Relaxed structures: amorphous SiO2/HfO2 with an oxide layer of 75% Ti and 25% Sc

Each slab has the added oxide between SiO2 below and HfO2 above. Learned potentials melted, quenched and relaxed it. DFT then relaxed only its middle, for up to 12 steps.

A slab (Hf24O111Sc2Si24Ti6), relaxed in r2SCAN:
167
Lattice="10.5 0 0 0 10.5 0 0 0 29" pbc="T T F"
O 7.487 4.775 5.253
O 4.785 4.361 5.362
O 6.222 2.207 5.525
O 2.153 3.563 5.722
O 9.976 4.324 5.686
O 9.567 6.902 5.718
Si 6.265 3.812 5.811
O 1.538 8.068 5.938
O 0.274 1.742 6.012
Si 8.825 5.439 6.016
O 9.984 9.557 6.107
O 6.051 10.086 6.085
O 8.296 1.01 6.179
Si 3.409 4.463 6.245
Si 0.625 3.317 6.256
O 2.889 5.972 6.267
O 4.306 8.141 6.342
Si 6.728 1.001 6.509
Si 10.488 8.053 6.456
Si 9.77 0.587 6.599
Si 2.859 7.511 6.707
Si 5.507 8.925 7.088
O 6.395 3.799 7.432
O 8.242 5.737 7.502
O 6.797 7.999 7.526
O 0.604 3.731 7.81
O 3.838 4.085 7.779
O 6.477 1.127 8.137
O 0.049 7.833 8.108
O 9.853 0.628 8.206
Si 7.15 6.618 8.319
O 2.609 7.785 8.29
Si 5.287 4.387 8.441
O 4.895 9.647 8.407
O 5.663 5.964 8.507
Si 1.304 8.153 9.124
Si 5.751 0.231 9.277
Si 0.718 3.409 9.438
O 1.186 9.728 9.532
Si 0.055 0.386 9.629
O 7.817 7.093 9.691
O 0.734 1.838 9.904
O 4.989 3.711 9.87
O 2.136 4.03 9.914
O 6.928 10.189 10.225
O 4.75 0.96 10.308
O 9.945 4.07 10.259
O 1.606 7.251 10.429
Si 3.558 3.939 10.679
O 9.466 10.401 10.733
Si 8.379 7.148 11.193
O 9.898 7.612 11.338
O 3.858 5.325 11.41
Si 8.029 9.992 11.381
Si 9.074 4.211 11.637
O 3.457 2.703 11.713
O 8.235 5.605 11.674
Si 4.401 1.415 11.818
O 8.001 2.993 11.841
Si 0.912 7.519 11.866
O 7.715 8.469 11.906
O 1.546 8.819 12.565
O 3.711 0.3 12.713
O 7.872 0.485 12.672
O 5.706 1.848 12.765
Si 7.349 2.008 12.938
O 10.03 4.154 12.944
O 1.018 6.293 12.903
Si 4.095 5.67 12.963
O 4.014 7.287 12.953
Hf 3.32 8.986 13.45
O 5.522 5.301 13.641
O 3.017 4.788 13.794
Si 0.02 5.432 13.846
O 9.238 6.334 14.235
O 7.414 2.384 14.52
O 5.213 9.533 14.555
Sc 5.368 1.384 15.039
O 0.706 4.845 15.188
O 2.619 8.45 15.212
O 4.603 3.175 15.396
O 8.049 8.755 15.433
Hf 2.536 4.088 15.547
Hf 5.572 4.983 15.581
O 7.597 4.84 15.792
O 1.74 2.272 15.878
Hf 8.373 6.784 15.943
O 6.268 7.082 15.922
Ti 6.114 8.946 15.919
O 0.186 9.902 15.95
Ti 8.825 10.32 16.123
O 9.503 1.605 16.181
O 3.764 5.677 16.244
O 6.892 0.313 16.267
O 3.98 0.604 16.27
Ti 8.456 3.231 16.253
O 10.468 7.172 16.368
Ti 1.357 8.423 16.376
Hf 0.909 1.089 17.097
O 9.51 4.235 17.461
O 7.465 2.686 17.605
O 2.044 7.155 17.747
O 1.992 9.74 17.702
O 5.341 4.394 17.76
O 1.967 4.544 17.822
O 5.335 9.319 17.762
O 8.815 9.955 17.896
Ti 3.852 0.297 17.974
Hf 0.246 5.892 17.993
O 8.703 6.94 18.034
Hf 3.885 5.752 18.285
Sc 6.95 0.41 18.444
O 2.555 1.632 18.433
O 5.172 1.413 18.642
O 5.668 6.832 18.629
O 0.108 2.076 18.742
Hf 5.782 3.23 19.299
Hf 8.897 3.173 19.306
Hf 1.813 3.212 19.356
Hf 1.953 8.45 19.406
Hf 9.089 8.453 19.358
O 0.258 7.154 19.54
Ti 5.246 8.278 19.465
O 3.579 7.191 19.748
O 7.47 1.771 19.796
O 3.746 4.203 19.777
O 0.156 4.438 19.814
O 7.337 4.423 19.84
O 7.138 9.287 19.788
O 0.22 9.623 19.849
O 3.701 9.69 19.777
O 1.974 3.204 21.476
O 5.477 3.2 21.474
O 8.972 3.202 21.473
O 1.979 8.453 21.48
O 5.472 8.452 21.474
O 8.974 8.451 21.477
O 1.974 0.481 21.672
O 5.472 0.48 21.673
O 8.974 0.478 21.67
O 1.975 5.731 21.671
O 5.475 5.729 21.668
O 8.975 5.73 21.671
Hf 0.224 4.618 21.958
Hf 3.724 4.617 21.957
Hf 7.224 4.617 21.957
Hf 0.224 9.868 21.961
Hf 3.723 9.866 21.962
Hf 7.222 9.867 21.959
Hf 1.974 1.954 23.061
Hf 5.474 1.954 23.061
Hf 8.973 1.955 23.058
Hf 1.976 7.202 23.063
Hf 5.475 7.203 23.059
Hf 8.975 7.203 23.062
O 3.725 3.249 23.432
O 0.221 3.25 23.432
O 7.224 3.251 23.435
O 0.223 8.499 23.436
O 3.727 8.498 23.438
O 7.221 8.5 23.433
O 0.223 0.809 23.485
O 3.722 0.807 23.487
O 7.224 0.808 23.483
O 0.225 6.058 23.485
O 3.726 6.056 23.483
O 7.225 6.058 23.483

A slab (Hf24O111Sc2Si24Ti6), relaxed in r2SCAN:
167
Lattice="10.5 0 0 0 10.5 0 0 0 29" pbc="T T F"
O 8.751 1.072 5.277
O 0.899 1.515 5.394
O 9.747 3.645 5.484
O 7.981 8.925 5.554
O 6.188 0.344 5.755
O 3.649 1.097 5.809
O 9.071 6.394 5.761
Si 9.928 2.061 5.865
Si 7.746 10.481 5.994
O 7.373 4.471 6.133
Si 8.949 4.845 6.266
Si 2.13 1.106 6.392
Si 8.864 7.868 6.436
O 10.311 8.581 6.515
Si 5.07 1.144 6.607
O 5.533 2.681 6.773
O 1.906 10.106 6.969
Si 6.373 3.944 7.284
O 9.815 1.931 7.494
O 2.064 2.247 7.526
O 8.029 0.079 7.6
O 5.334 5.141 7.625
Si 0.784 9.171 7.652
O 9.45 4.824 7.823
O 8.181 7.773 7.921
O 4.922 0.519 8.107
O 1.421 7.861 8.338
Si 9.256 0.728 8.432
O 7.304 3.575 8.578
O 10.433 10.126 8.664
O 3.167 4.187 8.774
Si 4.35 5.271 8.893
Si 2.384 2.801 8.989
O 3.718 6.763 8.973
Si 8.481 4.55 9.124
O 3.188 9.439 9.209
Si 2.674 7.927 9.38
Si 4.113 0.23 9.459
Si 8.153 7.44 9.521
O 7.686 5.897 9.589
O 8.67 1.26 9.787
O 3.238 1.591 9.787
O 1.087 3.202 9.809
O 5.033 5.077 10.346
O 9.605 7.435 10.32
O 7.113 8.416 10.3
O 9.265 4.01 10.398
O 5.118 10.18 10.613
O 2.23 7.84 10.95
Si 0.265 3.716 11.109
Si 5.852 8.861 11.243
Si 8.881 1.267 11.357
O 4.903 7.538 11.415
O 0.48 5.355 11.537
O 10.211 2.195 11.722
Si 4.84 5.928 11.714
Si 10.121 6.729 11.701
O 7.545 1.916 11.973
O 1.412 10.213 12.029
O 9.109 10.306 11.965
O 1.673 3.313 12.348
Si 1.919 8.665 12.32
O 3.465 5.426 12.452
O 6.104 5.577 12.638
O 8.845 6.457 12.653
O 0.394 7.923 12.65
O 6.235 9.373 12.727
Ti 1.304 1.355 12.885
Si 2.627 4.311 13.304
Ti 7.681 5.3 13.409
Si 7.537 2.367 13.528
O 8.529 3.675 13.573
O 2.898 8.681 13.577
Hf 9.74 9.546 13.679
O 6.133 3.071 13.887
O 10.376 1.071 14.043
O 3.625 3.253 14.015
O 2.307 0.842 14.22
O 7.722 1.036 14.436
O 1.638 5.003 14.389
Ti 6.654 9.938 14.384
O 4.939 0.832 14.617
O 8.156 8.92 14.559
Si 4.868 2.477 14.723
O 7.488 5.869 15.101
Sc 3.559 9.866 15.17
O 0.411 9.472 15.33
O 5.629 8.975 15.606
Ti 0.815 0.668 15.753
O 1.534 2.722 16.048
Hf 0.814 4.52 16.128
O 9.421 3.844 16.208
O 5.045 2.934 16.251
O 2.353 0.361 16.632
Ti 8.19 5.189 16.596
O 3.631 8.785 17.045
O 1.562 5.91 17.362
O 9.636 6.068 17.428
Hf 5.653 8.058 17.422
O 0.111 0.971 17.636
O 7.299 3.987 17.674
O 7.636 9.044 17.705
O 7.227 6.583 17.779
O 7.358 1.423 17.937
Hf 2.261 2.151 17.87
O 4.202 6.603 17.922
O 4.122 1.175 17.991
Hf 2.304 7.659 18.009
O 0.279 8.456 18.043
Hf 5.627 2.565 18.122
Sc 9.152 2.57 18.203
O 0.705 3.597 18.325
Ti 8.98 7.885 18.296
O 3.484 3.648 18.42
O 5.539 9.233 19.056
Hf 0.228 5.318 19.21
Hf 0.355 10.227 19.328
Hf 7.405 10.456 19.305
Hf 7.297 5.239 19.426
Hf 4.051 5.279 19.408
Hf 3.919 10.363 19.427
O 9.064 4.115 19.535
O 2.264 9.145 19.459
O 5.698 3.988 19.588
O 2.035 1.186 19.722
O 9.084 9.207 19.679
O 9.187 1.201 19.811
O 2.134 6.315 19.786
O 9.095 6.634 19.815
O 5.686 1.175 19.9
O 5.702 6.486 19.948
O 0.392 0.073 21.492
O 3.893 0.069 21.49
O 7.397 0.067 21.491
O 0.399 5.324 21.498
O 3.891 5.316 21.495
O 7.393 5.318 21.493
O 0.394 2.601 21.684
O 3.894 2.594 21.687
O 7.396 2.594 21.686
O 0.396 7.85 21.686
O 3.894 7.843 21.689
O 7.396 7.844 21.687
Hf 2.142 1.483 21.973
Hf 5.644 1.481 21.974
Hf 9.146 1.482 21.976
Hf 2.144 6.731 21.981
Hf 5.644 6.73 21.978
Hf 9.146 6.733 21.977
Hf 0.395 4.067 23.078
Hf 3.894 4.066 23.078
Hf 7.395 4.065 23.076
Hf 0.396 9.319 23.077
Hf 3.895 9.317 23.075
Hf 7.396 9.317 23.076
O 2.143 0.112 23.445
O 5.644 0.11 23.447
O 9.142 5.359 23.448
O 9.143 0.11 23.451
O 2.143 2.918 23.502
O 5.645 2.917 23.501
O 9.146 2.918 23.504
O 2.145 5.361 23.457
O 5.643 5.359 23.451
O 2.145 8.171 23.505
O 5.645 8.169 23.501
O 9.146 8.168 23.504

A slab (Hf24O111Sc2Si24Ti6), relaxed in r2SCAN:
167
Lattice="10.5 0 0 0 10.5 0 0 0 30" pbc="T T F"
O 8.5 3.417 5.442
O 6.526 1.433 5.96
Si 7.221 2.867 6.362
O 3.839 0.305 6.53
O 5.876 3.805 6.574
Si 9.366 3.855 6.831
Si 5.399 0.698 6.927
O 9.153 5.465 6.984
O 0.466 3.497 7.051
O 6.089 9.77 7.194
O 1.533 9.385 7.381
Si 2.679 0.043 7.678
O 8.234 2.994 7.714
O 3.312 3.668 7.675
O 7.688 7.738 7.772
O 1.906 1.447 7.91
Si 4.943 3.433 7.885
Si 1.785 3.06 7.977
O 5.182 1.82 8.117
Si 8.811 6.591 8.105
O 10.291 7.312 8.297
Si 6.584 8.789 8.362
Si 1.046 8.331 8.56
O 2.461 7.602 9.003
O 5.242 8.067 8.984
O 3.459 9.999 9.024
O 5.672 4.279 9.065
O 8.081 5.749 9.302
O 7.314 9.8 9.411
O 1.367 3.552 9.473
Si 3.756 8.474 9.556
Si 7.271 4.054 9.69
O 7.335 2.297 9.829
O 0.505 9.265 9.774
Si 7.547 0.728 10.282
O 9.103 0.445 10.699
Si 1.657 4.03 11.036
Si 9.91 9.545 10.957
O 8.827 8.312 11.131
O 3.386 8.36 11.083
O 7.832 4.294 11.193
O 0.129 4.43 11.345
O 2.767 5.242 11.266
O 6.521 0.538 11.524
Si 9.196 4.632 12.037
O 2.288 2.959 12.096
Si 8.254 7.448 12.394
O 0.174 9.699 12.372
O 9.242 6.185 12.542
O 6.783 6.746 12.5
Si 5.486 0.44 12.731
Si 3.6 8.439 12.654
O 4.723 9.544 12.729
Si 3.357 5.477 12.796
O 4.528 1.71 12.864
O 2.16 0.727 13.124
O 4.09 6.955 13.055
Si 2.991 2.093 13.303
O 9.081 3.602 13.259
O 4.684 4.678 13.301
O 2.252 8.674 13.527
Si 1.271 9.977 13.514
O 8.208 8.527 13.616
O 2.072 5.358 13.741
Ti 5.977 5.912 13.935
O 6.378 0.172 14.08
O 8.808 0.476 14.303
Si 7.732 9.8 14.434
O 2.998 2.638 14.831
O 7.119 4.69 14.871
Ti 9.07 4.083 15.003
O 0.634 10.269 14.988
O 10.1 5.426 15.164
O 10.254 2.396 15.338
O 6.033 7.109 15.303
Si 9.925 0.788 15.397
O 3.982 9.975 15.424
Hf 1.619 5.795 15.595
O 6.415 2.124 15.914
O 3.319 6.628 15.97
O 7.333 9.48 15.964
Hf 5.608 0.203 16.215
O 0.922 7.6 16.433
Ti 6.588 3.726 16.514
Sc 3.346 8.483 16.523
O 8.672 7.445 16.666
Hf 3.216 2.794 16.869
O 8.556 3.872 16.904
O 1.543 4.247 16.945
O 4.825 4.178 16.874
Ti 6.789 7.681 16.908
O 9.442 0.658 16.961
Sc 0.008 2.497 17.347
O 1.708 1.457 17.441
Si 10.101 7.579 17.351
O 5.224 8.845 17.373
O 4.337 1.236 17.491
O 6.762 5.987 17.786
O 6.646 0.459 18.241
O 10.251 6.29 18.414
O 10.108 8.824 18.469
O 2.879 9.138 18.523
O 6.71 3.678 18.617
O 3.211 3.769 18.78
O 10.178 3.815 18.829
Hf 8.396 5.034 18.798
O 7.281 8.554 18.758
Hf 8.466 10.355 18.84
Hf 4.899 4.989 18.921
Ti 1.694 0.16 18.952
O 3.274 6.313 18.98
Hf 4.775 10.495 19.145
Hf 1.606 4.961 19.15
O 0.032 1.014 19.328
O 2.928 0.892 19.806
O 8.287 1.454 20.122
O 5.617 6.583 20.07
O 8.421 6.612 20.218
Hf 3.018 7.902 20.244
Hf 10.162 7.783 20.322
Hf 6.579 2.593 20.368
Hf 10.026 2.604 20.439
Ti 6.851 7.764 20.366
O 1.33 6.623 20.463
O 5.377 1.137 20.551
O 4.831 8.996 20.595
O 1.374 9.193 20.635
O 8.417 3.971 20.671
O 5.172 4.074 20.694
O 8.618 9.258 20.725
O 1.221 3.873 20.757
O 3.199 2.783 22.406
O 6.695 2.787 22.409
O 10.201 2.791 22.404
O 3.2 8.035 22.397
O 6.7 8.039 22.401
O 10.199 8.04 22.405
O 3.201 0.062 22.599
O 6.702 0.066 22.594
O 10.201 0.067 22.591
O 3.199 5.309 22.593
O 6.701 5.314 22.596
O 10.198 5.318 22.602
Hf 1.446 4.199 22.888
Hf 4.949 4.194 22.887
Hf 8.45 4.201 22.889
Hf 1.45 9.449 22.883
Hf 4.951 9.448 22.883
Hf 8.451 9.45 22.884
Hf 3.2 1.532 23.99
Hf 6.701 1.532 23.989
Hf 10.201 1.534 23.986
Hf 3.201 6.782 23.981
Hf 6.701 6.785 23.984
Hf 10.2 6.788 23.99
O 1.449 0.384 24.412
O 4.953 0.385 24.411
O 8.451 0.384 24.412
O 1.446 2.826 24.362
O 4.946 2.827 24.366
O 8.452 2.826 24.36
O 1.452 5.637 24.413
O 4.95 5.636 24.407
O 8.448 5.638 24.418
O 1.452 8.078 24.356
O 4.949 8.077 24.355
O 8.45 8.079 24.357

A slab (Hf24O111Sc2Si24Ti6), relaxed in r2SCAN:
167
Lattice="10.5 0 0 0 10.5 0 0 0 29" pbc="T T F"
O 1.021 2.878 5.299
O 8.848 3.365 5.279
O 9.662 0.844 5.429
O 8.934 8.699 5.426
O 3.728 3.622 5.465
O 1.872 5.429 5.486
O 8.555 5.945 5.508
O 5.6 1.878 5.767
Si 10.038 2.383 5.819
O 6.349 4.383 5.761
Si 2.183 3.877 5.894
Si 7.954 4.515 6.025
O 3.03 7.819 6.113
Si 5.149 3.364 6.213
Si 9.135 7.288 6.228
Si 8.817 10.15 6.161
O 4.617 9.996 6.282
O 7.244 10.468 6.278
Si 1.817 6.752 6.441
O 0.26 7.228 6.405
Si 5.798 0.552 6.658
Si 4.233 8.568 6.948
O 5.679 7.827 7.143
O 10.024 2.492 7.447
O 2.139 3.711 7.515
O 8.171 4.303 7.641
O 8.223 7.359 7.587
O 9.385 9.998 7.662
O 4.959 3.397 7.84
O 2.187 6.271 7.952
O 5.723 0.973 8.24
Si 6.803 7.678 8.312
Si 9.48 3.697 8.389
O 0.044 4.913 8.491
Si 1.66 4.864 8.548
O 3.749 8.803 8.462
O 1.15 9.013 8.46
Si 10.202 9.527 8.944
Si 5.112 2.277 9.022
O 6.901 9.017 9.196
O 6.379 6.456 9.286
Si 2.47 8.848 9.405
O 3.636 1.924 9.668
O 10.489 0.319 9.945
O 9.136 3.343 9.928
O 9.348 8.572 9.932
O 2.284 4.562 10.016
O 6.117 2.577 10.232
O 2.788 10.036 10.399
O 2.256 7.625 10.467
Si 7.871 8.985 10.516
Si 3.223 0.986 10.946
Si 6.176 6.735 10.86
O 4.76 7.439 11.154
O 7.701 10.33 11.322
O 7.372 7.7 11.386
Si 0.295 0.701 11.482
Sc 6.361 1.255 11.641
O 1.766 1.381 11.607
Si 2.115 4.551 11.623
Ti 9.498 3.562 11.687
O 6.228 5.352 11.656
Si 3.26 7.396 11.715
O 4.469 0.845 11.944
O 0.523 4.519 11.921
O 9.826 1.859 12.099
O 2.859 5.899 12.263
O 0.034 9.875 12.457
O 2.925 3.544 12.597
O 8.26 4.259 12.847
O 3.193 8.332 13.02
Si 6.906 5.089 13.099
O 7.24 1.699 13.412
O 7.208 6.512 13.839
O 5.728 4.372 13.94
Si 10.275 9.552 14.005
Hf 3.799 4.521 14.105
O 9.676 0.43 14.728
O 9.302 8.371 14.733
O 1.129 8.939 14.687
Ti 7.704 1.07 14.908
Hf 3.124 8.113 14.946
O 3.227 6.152 15.073
Ti 7.199 7.793 15.079
O 5.269 8.218 15.291
O 7.224 9.785 15.429
O 5.782 1.33 15.653
O 3.85 3.28 15.651
O 3.411 9.883 16.089
O 8.503 2.206 16.174
Si 5.115 2.629 16.429
Ti 0.041 8.332 16.352
Hf 5.377 9.968 16.379
Ti 10.205 1.319 16.468
O 1.095 2.367 16.471
O 7.432 6.89 16.551
O 1.68 7.642 16.844
O 6.313 3.501 16.978
O 0.364 10.007 16.981
O 4.293 1.894 17.665
O 9.558 7.709 17.778
O 1.33 4.773 17.894
O 9.136 4.758 17.933
Sc 2.365 9.681 17.875
Hf 2.361 2.988 17.998
O 3.818 4.635 18.135
O 3.781 8.066 18.085
O 9.553 1.491 18.22
Hf 7.974 3.139 18.21
Hf 2.619 6.31 18.309
Ti 7.931 6.441 18.334
O 5.7 10.094 18.342
O 2.113 1.021 18.588
O 6.883 5.041 18.944
O 6.872 7.688 19.102
Hf 4.912 1.196 19.536
O 6.365 2.545 19.472
Hf 10.453 4.694 19.509
O 1.225 9.47 19.534
O 1.064 2.953 19.626
Hf 5.141 4.437 19.62
Hf 5.071 8.289 19.579
Hf 0.321 0.941 19.685
O 1.191 6.577 19.663
Hf 10.235 8.196 19.681
O 4.129 6.378 20.001
O 9.094 6.406 20.035
O 3.815 2.866 20.079
O 9.001 3.197 20.055
O 9.272 9.935 20.104
O 3.976 9.939 20.15
O 5.067 1.176 21.736
O 10.315 1.173 21.716
O 5.065 4.674 21.735
O 10.315 4.668 21.72
O 5.068 8.17 21.734
O 10.315 8.174 21.718
O 2.539 1.172 21.923
O 7.786 1.169 21.919
O 2.541 4.668 21.925
O 7.786 4.671 21.913
O 2.542 8.173 21.924
O 7.787 8.169 21.91
Hf 3.657 2.92 22.221
Hf 8.904 2.921 22.198
Hf 3.658 6.421 22.218
Hf 8.905 6.42 22.198
Hf 3.656 9.923 22.217
Hf 8.903 9.919 22.197
Hf 1.063 1.17 23.306
Hf 6.322 1.168 23.317
Hf 1.067 4.667 23.308
Hf 6.323 4.67 23.314
Hf 1.066 8.171 23.305
Hf 6.324 8.167 23.313
O 2.214 2.917 23.742
O 5.028 2.924 23.694
O 7.471 2.921 23.731
O 10.272 2.919 23.673
O 2.213 6.42 23.735
O 5.027 6.421 23.694
O 7.471 6.42 23.729
O 10.273 6.421 23.672
O 2.212 9.92 23.738
O 5.027 9.923 23.689
O 7.47 9.914 23.731
O 10.271 9.925 23.671

A slab (Hf24O111Sc2Si24Ti6), relaxed in r2SCAN:
167
Lattice="10.5 0 0 0 10.5 0 0 0 29" pbc="T T F"
O 0.058 4.29 5.28
O 0.013 8.662 5.272
O 9.067 2.102 5.388
O 8.322 10.027 5.351
O 1.52 6.485 5.522
O 8.272 7.332 5.545
O 2.605 4.09 5.645
O 2.578 8.879 5.611
O 6.614 1.457 5.669
O 8.034 4.657 5.742
Si 9.26 3.594 5.949
Si 9.034 8.709 5.921
Si 8.101 0.973 6.024
Si 1.323 4.971 6.019
Si 1.286 8.006 6
O 4.821 10.1 6.035
O 4.25 2.17 6.129
O 4.728 7.453 6.166
Si 5.319 1.043 6.525
O 4.949 4.838 6.467
Si 8.076 6.075 6.549
Si 3.943 8.838 6.462
Si 3.852 3.66 6.557
Si 5.199 6.271 7.172
O 6.773 6.34 7.433
O 9.126 8.83 7.546
O 8.233 0.871 7.647
O 9.481 3.463 7.566
O 1.112 4.947 7.647
O 9.29 6.03 7.63
O 1.049 8.034 7.613
O 3.565 8.89 8.041
O 5.707 0.946 8.115
O 3.523 3.583 8.117
Si 10.117 4.784 8.27
Si 10.39 8.672 8.548
O 4.507 6.543 8.619
Si 7.152 0.854 8.866
O 1.491 1.993 8.894
O 0.184 10.188 9.061
Si 3.85 7.851 9.268
Si 2.72 2.99 9.403
Si 0.517 1.073 9.806
O 10.013 4.686 9.848
O 10.15 7.713 9.84
O 7.523 10.051 9.752
O 6.925 2.07 9.929
O 2.622 7.151 10.056
O 9.784 2.068 10.182
O 2.296 4.383 10.158
O 4.786 8.552 10.37
O 3.44 2.054 10.543
Si 9.701 3.514 10.932
Si 2.462 5.783 10.93
O 1.228 0.769 11.199
Si 10.403 7.36 11.398
Si 7.459 10.085 11.363
Si 7.222 2.388 11.497
O 8.192 3.671 11.469
O 1.06 6.202 11.644
Si 2.708 1.133 11.725
Si 4.692 9.279 11.816
O 3.374 10.157 11.888
O 5.931 10.326 11.892
O 8.008 0.999 12.015
O 3.512 5.609 12.143
O 7.976 8.789 12.08
O 0.122 3.77 12.227
O 9.327 6.472 12.295
O 0.194 8.623 12.333
O 6.106 2.705 12.598
O 4.982 8.237 13.007
O 2.605 1.87 13.123
Ti 0.027 5.257 13.304
Si 3.281 5.242 13.728
Hf 9.175 8.47 13.66
O 1.692 5.112 14.036
Sc 6.814 0.501 14.108
O 4.058 3.858 14.096
O 6.459 5.671 14.268
O 4.891 0.589 14.392
Hf 6.138 3.722 14.4
O 8.852 10.233 14.375
O 9.261 4.541 14.533
Ti 5.468 7.414 14.536
O 7.716 2.26 14.637
O 3.971 6.354 14.663
O 9.945 6.881 14.781
O 7.464 7.741 14.824
Hf 3.54 1.852 14.861
Ti 8.193 6.036 15.34
O 1.733 8.033 15.282
O 2.242 0.255 15.606
Ti 8.917 3.065 15.711
O 10.23 1.898 15.892
O 5.33 2.749 15.933
O 4.807 8.555 15.859
Ti 2.932 9.062 16.04
O 6.934 0.016 16.092
O 7.348 4.368 16.186
Sc 8.944 0.224 16.307
O 2.868 2.525 16.707
Hf 0.419 7.311 16.718
O 9.614 8.942 16.875
O 8.966 6.212 16.986
O 1.431 5.646 17.184
Hf 1.755 0.966 17.516
O 8.261 2.378 17.479
O 1.919 8.606 17.647
Hf 5.794 10.108 17.642
O 3.684 10.36 17.634
Hf 6.246 3.217 17.702
Hf 2.515 4.194 17.846
O 4.628 4.826 17.915
O 10.213 0.489 18.192
O 1.074 2.727 18.302
O 5.759 1.457 18.407
O 4.837 8.367 18.592
O 7.525 9.791 18.701
O 10.109 7.458 18.921
Hf 9.693 2.388 19.002
Hf 8.67 5.985 19.022
O 6.797 6.692 18.986
Hf 9.375 9.306 18.965
Ti 3.164 9.046 19.141
O 9.588 4.287 19.216
Hf 4.899 6.374 19.203
O 1.953 0.14 19.419
O 6.978 4.112 19.476
O 2.781 4.345 19.757
O 2.972 7.299 19.929
O 8.641 1.582 20.581
O 0.648 2.116 20.814
O 3.717 9.764 20.851
O 8.712 6.442 21.033
O 0.534 5.46 21.084
O 5.296 5.656 21.149
O 8.884 9.273 21.088
O 6.2 9.03 21.23
Hf 2.089 0.48 21.43
Hf 1.803 3.825 21.395
Hf 6.787 4.138 21.415
Hf 7.229 0.376 21.497
O 6.092 2.216 21.57
Hf 1.695 7.087 21.652
O 1.237 9.056 21.766
O 3.116 2.376 21.922
Hf 7.367 7.559 22.177
Hf 9.787 2.061 22.34
O 2.731 5.282 22.401
O 8.42 3.556 22.462
Hf 9.575 5.369 22.557
Hf 4.575 9.196 22.633
Hf 9.96 9.34 22.799
O 7.297 5.632 22.864
O 3.279 7.609 22.859
O 8.609 0.517 23.006
O 0.608 0.612 22.951
Hf 4.702 1.966 23.003
O 0.383 3.749 22.983
Hf 4.585 5.869 22.964
O 0.159 7.029 23.043
O 5.893 0.277 23.123
O 3.38 0.258 23.163
O 5.664 7.582 23.397
O 5.033 3.917 23.478
O 8.426 8.318 23.57
